Relaxed structures: amorphous Si83Al17 oxynitride with 30% N

A learned potential made each cell by melting and quenching, and set its density. DFT then relaxed only the atoms.

A cell of the glass (Al5N15O35Si25), relaxed in r2SCAN:
80
Lattice="10.1039 0 0 0 10.1039 0 0 0 10.1039" pbc="T T T"
O 0.246 9.234 0.127
O 9.154 6.883 0.167
O 3.538 8.368 0.262
Al 8.083 5.467 0.395
O 5.977 1.799 0.601
O 9.882 2.267 0.804
Si 6.414 0.277 0.952
Si 0.01 7.876 1.077
N 5.004 6.881 1.423
N 5.17 4.07 1.453
O 1.275 6.971 1.724
N 4.767 9.974 1.826
N 7.81 0.409 1.854
Si 8.78 1.823 1.934
Si 6.145 2.818 1.906
Si 4.184 8.292 1.912
O 7.751 3.096 1.969
O 7.703 5.731 2.031
Si 4.796 5.43 2.395
O 9.512 8.399 2.488
O 3.201 5.405 2.791
Al 8.1 9.173 3.046
Si 2.097 6.574 3.097
O 5.764 1.952 3.252
N 3.178 8.047 3.259
O 6.9 7.987 3.314
O 9.506 1.621 3.377
Si 7.263 6.396 3.417
Si 4.615 0.826 3.479
N 5.79 5.556 3.837
O 3.345 1.733 4.007
N 1.257 6.02 4.514
O 8.459 6.316 4.516
N 5.005 9.711 4.687
O 7.809 0.155 4.766
Si 9.151 1.213 4.896
Si 3.781 8.388 4.852
O 4.043 4.111 5.227
Si 9.853 6.536 5.301
Si 3.136 2.728 5.355
Si 4.982 5.485 5.361
O 4.273 6.981 5.504
Si 6.36 0.033 5.712
N 0.413 0.607 5.715
O 10.044 8.118 5.725
O 2.533 8.908 5.727
N 1.514 3.192 5.77
O 8.986 2.46 5.927
Si 1.413 4.928 5.978
Si 1.025 9.223 6.232
O 6.089 1.442 6.474
O 3.556 1.799 6.608
Si 0.386 2.105 6.623
N 10.044 5.474 6.613
O 5.923 5.421 6.703
O 6.649 9.1 6.932
O 2.568 5.183 7.119
Si 4.847 1.651 7.577
O 1.148 9.354 7.846
O 8.029 6.66 7.92
Si 6.521 6.186 8.019
Al 9.645 6.056 8.348
N 0.215 1.772 8.361
Si 5.895 9.075 8.399
N 4.701 0.187 8.476
O 4.964 2.948 8.493
N 5.447 7.442 8.598
Si 2.248 5.262 8.733
O 1.165 6.423 8.921
Si 0.867 0.208 9.127
O 1.592 3.844 9.323
O 9.191 4.398 9.449
O 6.567 5.169 9.386
Si 0.157 3.098 9.524
N 3.725 5.488 9.502
Al 5.019 4.174 9.7
O 6.719 9.407 9.803
O 2.177 0.773 9.893
Si 4.425 6.945 9.883
Al 3.682 0.033 9.974

A cell of the glass (Al5N15O35Si25), relaxed in r2SCAN:
80
Lattice="10.1039 0 0 0 10.1039 0 0 0 10.1039" pbc="T T T"
N 1.322 4.114 0.285
O 4.772 8.858 0.332
O 9.895 6.613 0.543
Si 1.894 2.502 0.553
Si 4.564 3.823 0.582
Si 8.243 6.692 0.561
N 1.348 9.069 0.597
Si 7.386 3.824 0.868
O 8.112 8.208 1.103
Si 0.943 7.54 1.239
Si 8.067 9.815 1.239
O 5.902 3.265 1.288
O 8.578 2.895 1.382
O 2.147 6.495 1.508
Si 2.097 4.903 1.627
N 7.491 5.489 1.561
O 3.646 4.436 1.751
O 6.693 0.073 1.92
O 1.773 1.766 2.048
Al 5.372 9.012 2.031
O 9.279 0.371 2.224
Al 0.937 9.939 2.278
O 5.904 7.443 2.697
O 0.625 8.082 2.778
Al 8.838 2.096 2.917
O 1.526 4.209 2.998
O 4.185 9.881 2.982
Si 6.943 6.269 3.069
Si 1.609 2.656 3.509
O 8.355 6.968 3.683
O 0.151 2.207 3.94
O 7.599 2.71 3.909
O 1.814 9.793 3.922
Si 3.341 0.338 4.205
N 2.939 2.033 4.405
N 6.522 5.287 4.474
Al 1.376 8.066 4.461
Si 6.803 3.616 4.921
O 5.315 3.015 5.009
O 0.505 6.107 5.035
Si 9.16 6.828 5.057
Si 3.794 3.069 5.502
N 2.681 7.42 5.537
O 9.878 8.405 5.459
O 2.999 4.436 5.574
O 5.5 7.52 5.731
N 4.004 9.827 5.7
Si 6.423 6.213 5.944
Al 2.042 5.793 6.101
Si 4.047 8.119 6.182
N 8.095 6.499 6.333
O 7.523 3.593 6.417
N 4.025 2.265 7.045
Si 4.33 0.624 7.055
Si 9.669 8.722 7.094
O 5.822 5.459 7.271
O 8.215 9.461 7.289
O 8.813 1.956 7.917
Si 8.249 3.443 7.874
O 1.885 5.55 7.851
Si 8.811 6.191 7.879
O 9.953 7.34 7.888
O 4.068 8.079 7.862
O 1.681 2.962 8.015
N 9.533 4.614 8.042
N 0.35 9.888 8.032
O 5.49 0.086 8.067
Si 8.857 0.442 8.365
Si 3.057 2.19 8.418
N 3.068 0.32 8.56
Si 1.072 4.394 8.604
Si 6.301 5.266 8.815
Si 4.439 9.248 8.957
N 7.584 6.466 9.079
N 7.192 3.825 9.186
Si 1.478 10.018 9.277
O 4.952 5.09 9.702
O 8.305 0.298 9.855
O 1.055 1.386 9.869
N 3.525 2.614 9.996

A cell of the glass (Al5N15O35Si25), relaxed in r2SCAN:
80
Lattice="10.1039 0 0 0 10.1039 0 0 0 10.1039" pbc="T T T"
O 2.105 2.292 0.068
Si 3.369 3.339 0.14
Si 8.355 4.147 0.122
O 3.071 4.947 0.086
Si 6.01 8.102 0.14
Si 1.856 8.047 0.431
O 2.155 9.678 0.401
O 7.534 7.736 0.457
O 10.004 0.604 0.612
O 6.243 1.995 0.553
O 5.003 6.935 0.676
O 9.123 2.936 0.824
O 5.845 9.532 0.942
O 7.579 4.866 1.383
Si 6.284 0.81 1.61
O 3.926 3.097 1.641
Si 9.319 1.601 1.667
O 2.231 7.163 1.787
N 7.825 1.125 2.438
O 5.2 1.155 2.735
O 0.212 1.883 2.888
Si 3.871 2.104 2.914
O 2.645 1.1 3.02
Si 7.698 5.048 2.97
Si 2.236 7.052 3.434
O 9.233 5.103 3.475
O 6.936 6.339 3.535
O 6.977 3.626 3.73
Si 7.645 2.028 3.873
N 1.702 8.536 3.93
O 3.638 6.34 4.019
O 6.6 8.91 4.074
Al 2.645 9.984 4.231
N 4.003 2.924 4.397
Si 0.318 1.907 4.504
N 1.386 6.044 4.721
Si 7.196 7.5 4.675
O 6.417 1.503 4.845
O 8.862 2.222 4.877
Si 9.811 5.823 4.854
O 1.3 3.099 4.967
Al 5.644 3.211 5.042
O 4.247 9.917 4.978
Si 5.821 9.993 5.034
N 8.978 7.46 5.101
N 0.769 0.491 5.323
Al 0.499 8.659 5.297
Si 2.985 5.925 5.515
Si 2.794 2.974 5.619
O 9.116 5.105 6.131
N 6.508 6.935 6.167
N 3.22 4.437 6.446
O 6.58 9.684 6.404
O 2.727 1.624 6.592
O 5.796 3.781 6.638
N 3.582 7.16 6.595
Al 8.203 6.474 6.71
Si 1.526 0.469 6.903
N 1.477 8.861 6.969
Si 5.225 7.171 7.318
Si 4.57 4.311 7.587
Si 2.286 7.552 7.677
O 1.162 6.288 7.776
Si 6.658 9.807 8.005
O 6.167 1.236 8.206
O 8.767 7.037 8.232
O 0.972 0.915 8.364
N 4.96 5.789 8.352
N 5.719 8.427 8.52
O 8.133 9.72 8.639
N 4.5 3.181 8.933
Si 0.028 6.378 8.935
O 7.292 3.645 9.098
Si 6.073 2.527 9.153
N 2.905 7.497 9.284
Al 8.758 8.389 9.543
O 9.557 4.998 9.552
Si 3.976 6.235 9.71
Si 1.341 0.865 9.939
N 0.284 7.683 10.006

A cell of the glass (Al5N15O35Si25), relaxed in r2SCAN:
80
Lattice="10.1039 0 0 0 10.1039 0 0 0 10.1039" pbc="T T T"
N 2.732 2.834 0.041
N 5.592 2.369 0.299
O 7.359 8.017 0.361
Al 9.668 2.169 0.518
Si 8.887 8.426 0.739
Si 6.841 3.363 0.949
O 8.148 2.453 1.231
Si 0.557 6.019 1.312
Si 2.489 2.252 1.643
N 9.369 7.048 1.699
O 0.921 1.421 1.782
Si 5.355 1.804 1.911
O 3.791 8.458 1.943
N 8.994 9.747 1.92
N 3.74 1.189 2.089
O 0.317 4.685 2.202
N 5.993 0.196 2.253
O 1.961 6.418 2.265
N 6.059 3.261 2.553
Si 4.397 9.81 2.626
Si 0.36 0.084 2.75
O 2.535 3.384 2.745
O 1.451 8.962 2.84
Si 2.627 7.801 2.87
Si 7.485 9.716 2.861
O 7.412 5.522 3.062
Si 8.379 6.812 3.118
Al 1.707 4.756 3.29
O 7.397 8.121 3.253
Si 6.477 4.385 3.794
O 7.692 0.541 4.154
O 3.34 7.209 4.187
O 4.115 9.604 4.219
O 0.188 0.56 4.305
O 5.086 5.128 4.263
O 9.347 6.704 4.458
N 7.394 3.568 4.997
N 2.338 5.008 5.006
Si 3.822 5.866 5.022
Al 6.927 1.789 5.079
N 5.244 1.444 5.611
O 0.124 3.604 5.6
Si 4.854 9.864 5.642
Si 9.444 0.279 5.69
O 8.8 8.902 5.715
O 2.566 2.485 5.935
Si 8.997 7.322 5.93
O 8.515 1.626 6.147
Si 8.693 3.34 6.061
Si 1.689 3.883 6.1
O 7.548 6.672 6.347
N 5.89 8.822 6.28
N 4.562 6.319 6.505
Si 3.922 1.899 6.55
Si 6.056 7.262 6.662
O 3.543 0.174 6.836
O 0.297 0.133 7.003
O 0.074 7.015 7.053
O 8.373 3.865 7.552
O 1.664 4.302 7.621
O 4.285 2.646 7.925
Si 4.224 6.569 8.17
O 5.892 6.902 8.402
O 3.547 8.044 8.404
Si 3.328 9.629 8.412
Si 0.28 9.96 8.614
Si 0.039 6.913 8.713
O 8.687 6.091 8.837
O 1.86 9.929 8.927
Si 8.574 4.406 9.064
O 3.702 5.434 9.117
O 4.244 0.467 9.32
Al 2.179 4.506 9.257
N 9.787 8.483 9.337
O 9.638 1.004 9.386
Si 4.202 2.128 9.482
O 9.844 3.678 9.716
Al 7.08 6.496 9.678
N 1.053 6.028 9.782
N 7.203 4.69 10.075

A cell of the glass (Al5N15O35Si25), relaxed in r2SCAN:
80
Lattice="10.1039 0 0 0 10.1039 0 0 0 10.1039" pbc="T T T"
N 6.866 8.307 -0.001
Si 5.787 6.985 0.11
Si 6.795 1.91 0.265
O 3.122 2.153 0.371
Si 3.292 8.637 0.404
N 9.103 9.632 0.413
N 4.143 7.214 0.683
O 1.664 8.657 0.664
Si 0.649 9.935 0.747
N 6.293 3.309 1.047
Al 4.388 3.065 1.093
Si 7.609 9.334 1.193
O 6.896 0.678 1.321
O 3.668 4.584 1.413
O 3.823 9.789 1.393
N 6.075 6.007 1.471
Si 4.372 5.962 1.823
Si 6.935 4.648 1.945
O 8.546 5.012 2.008
O 0.769 0.493 2.205
O 7.665 8.8 2.714
O 4.596 2.198 2.875
O 1.013 5.498 2.921
Al 4.051 0.264 2.966
Si 9.627 4.881 3.221
N 4.032 6.086 3.522
O 9.603 3.29 3.563
N 6.326 4.464 3.593
Si 1.052 0.376 3.778
O 7.234 1.918 3.806
O 5.26 9.475 3.777
Si 5.914 2.864 3.933
Si 2.396 5.492 3.874
N 2.629 1.028 4.008
Si 6.674 8.774 4.023
O 2.457 3.859 4.09
Si 3.338 2.528 4.186
O 1.105 8.886 4.158
Si 8.756 2.196 4.439
Si 5.59 5.868 4.434
O 9.837 0.983 4.538
O 9.084 5.55 4.648
N 6.721 7.159 4.564
O 1.974 6.488 5.08
N 4.703 2.894 5.163
O 7.444 9.602 5.257
Si 1.436 7.965 5.441
Al 8.353 6.986 5.604
O 8.358 2.839 5.858
Al 8.957 4.418 6.138
N 5.371 5.446 6.146
O 10.056 7.624 6.203
O 2.602 8.752 6.3
Si 4.538 3.973 6.512
O 0.416 4.338 6.706
O 3.005 4.349 6.736
O 7.896 5.653 6.846
Si 7.025 9.649 6.836
O 5.669 0.439 7.037
N 6.992 7.937 7.25
Si 6.391 6.298 7.271
Si 1.673 4.618 7.636
O 5.055 3.049 7.738
Si 2.579 9.482 7.798
N 3.082 1.071 7.975
Si 4.807 1.441 8.023
N 8.264 9.913 8.028
Al 0.478 7.413 8.055
O 1.609 6.126 8.185
O 1.087 9.032 8.194
Si 7.944 8.325 8.741
O 1.709 3.474 8.774
O 5.897 6.107 8.804
O 9.097 7.237 8.871
O 3.594 8.823 8.902
Si 9.132 0.739 9.227
Si 2.132 1.984 9.216
O 5.539 1.37 9.47
O 8.193 2.042 9.543
N 0.709 1.081 9.614

A cell of the glass (Al5N15O35Si25), relaxed in r2SCAN:
80
Lattice="10.1039 0 0 0 10.1039 0 0 0 10.1039" pbc="T T T"
O 1.504 0.599 0.028
Si 4.099 5.577 0.347
Si 5.742 1.688 0.483
O 3.212 4.22 0.493
O 0.992 5.511 0.492
Si 1.623 3.942 0.567
N 6.915 0.499 0.954
Al 6.436 8.827 1.147
Si 1.039 1.105 1.542
O 9.545 0.827 1.708
Al 9.071 6.792 1.738
N 1.302 2.803 1.794
O 4.728 5.926 1.762
O 5.164 2.198 1.941
O 8.552 5.18 1.867
Si 8.013 1.111 2.185
O 7.832 8.071 2.173
N 7.596 2.754 2.501
O 1.837 0.25 2.709
O 0.232 7.015 2.837
O 5.59 8.662 2.899
Si 8.473 4.142 3.105
O 2.705 7.462 3.249
Si 5.994 2.806 3.271
Al 4.041 5.313 3.271
N 2.227 4.904 3.391
Si 1.376 3.413 3.459
Si 7.165 8.721 3.57
N 7.703 0.223 3.711
O 4.991 3.96 3.717
Si 1.49 6.452 3.668
Al 4.088 8.212 3.94
N 9.872 3.704 3.996
O 7.408 4.825 4.192
Si 2.135 0.502 4.319
O 2.069 2.161 4.367
O 4.576 6.508 4.618
O 7.205 7.852 4.927
N 6.532 2.415 4.963
N 3.491 9.669 4.986
Si 7.585 1.079 5.277
O 1.058 6.466 5.28
O 0.933 10.025 5.281
Si 6.868 4.079 5.569
Al 9.62 3.371 5.819
N 9.058 1.546 6.021
Si 4.63 6.262 6.268
O 7.03 9.982 6.296
Si 6.707 8.411 6.405
O 8.167 4.034 6.519
Si 0.104 0.479 6.553
Si 1.51 5.682 6.631
N 1.106 3.993 6.668
N 5.736 4.93 6.658
N 5.034 8.02 6.673
Si 3.929 9.468 6.671
O 3.141 5.905 6.802
O 4.718 0.701 7.193
O 1.218 1.329 7.57
O 7.618 7.666 7.567
Si 1.732 2.933 7.822
O 3.337 2.756 7.945
O 2.755 9.333 7.874
N 10.09 9.41 7.854
N 0.852 6.537 8.022
Si 4.592 1.811 8.371
Si 6.072 4.452 8.383
Si 9.968 7.863 8.52
Si 1.464 9.89 8.727
O 7.375 5.344 8.896
N 5.904 2.791 8.986
Si 7.36 6.945 9.037
O 4.961 5.348 9.131
O 1.136 3.279 9.28
Si 1.625 6.65 9.591
O 8.853 7.331 9.719
O 1.031 8.226 9.748
O 4.487 0.965 9.792
O 3.164 6.806 9.904
O 6.291 7.728 9.934
